Relaxed crystal structures

Ga2S3 (Cc), relaxed in r2SCAN+D4:
{"group": "Cc", "cell": {"a": 11.139, "b": 6.403, "c": 7.026, "beta": 121.06}, "sites": [["Ga", "4a", 0, 0.0676, 0], ["Ga", "4a", 0.3412, 0.0974, 0.0092], ["S", "4a", 0.1373, 0.0914, 0.3841], ["S", "4a", 0.4725, 0.0844, 0.3924], ["S", "4a", 0.7955, 0.0862, 0.3676]]}

LiGaS2 (Pna21), relaxed in r2SCAN+D4:
{"group": "Pna2_1", "cell": {"a": 6.502, "b": 7.826, "c": 6.214}, "sites": [["Ga", "4a", 0.074, 0.126, 0], ["Li", "4a", 0.0852, 0.6224, -0.0037], ["S", "4a", 0.0671, 0.1172, 0.3671], ["S", "4a", 0.0933, 0.6355, 0.3845]]}

Ga2S3 (P21/c), relaxed in r2SCAN+D4:
{"group": "P2_1/c", "cell": {"a": 6.175, "b": 11.664, "c": 6.361, "beta": 88.26}, "sites": [["Ga", "4e", 0.8452, 0.0165, 0.8199], ["Ga", "4e", 0.8769, 0.173, 0.3342], ["S", "4e", 0.2298, 0.9964, 0.8237], ["S", "4e", 0.2333, 0.1497, 0.3296], ["S", "4e", 0.2905, 0.8226, 0.3323]]}

ZnGa2S4 (I-4), relaxed in r2SCAN+D4:
{"group": "I-4", "cell": {"a": 5.28, "c": 10.343}, "sites": [["Zn", "2a", 0, 0, 0], ["Ga", "2b", 0, 0, 0.5], ["Ga", "2c", 0, 0.5, 0.25], ["S", "8g", 0.2607, 0.2476, 0.1308]]}

Ga2S3 (P21/c), relaxed in r2SCAN+D4:
{"group": "P2_1/c", "cell": {"a": 6.493, "b": 11.57, "c": 6.364, "beta": 72.34}, "sites": [["Ga", "4e", 0.8485, 0.0156, 0.8616], ["Ga", "4e", 0.8703, 0.1725, 0.3716], ["S", "4e", 0.2303, 0.9987, 0.76], ["S", "4e", 0.2268, 0.1514, 0.2709], ["S", "4e", 0.2964, 0.8238, 0.2479]]}

GaS (C2/m), relaxed in r2SCAN+D4:
{"group": "C2/m", "cell": {"a": 16.042, "b": 3.58, "c": 9.412, "beta": 104.23}, "sites": [["Ga", "4i", 0.9315, 0, 0.4095], ["Ga", "4i", 0.2506, 0, 0.2005], ["Ga", "4i", 0.363, 0, 0.0719], ["S", "4i", 0.9523, 0, 0.1684], ["S", "4i", 0.3442, 0, 0.8193], ["S", "4i", 0.3421, 0, 0.4356]]}
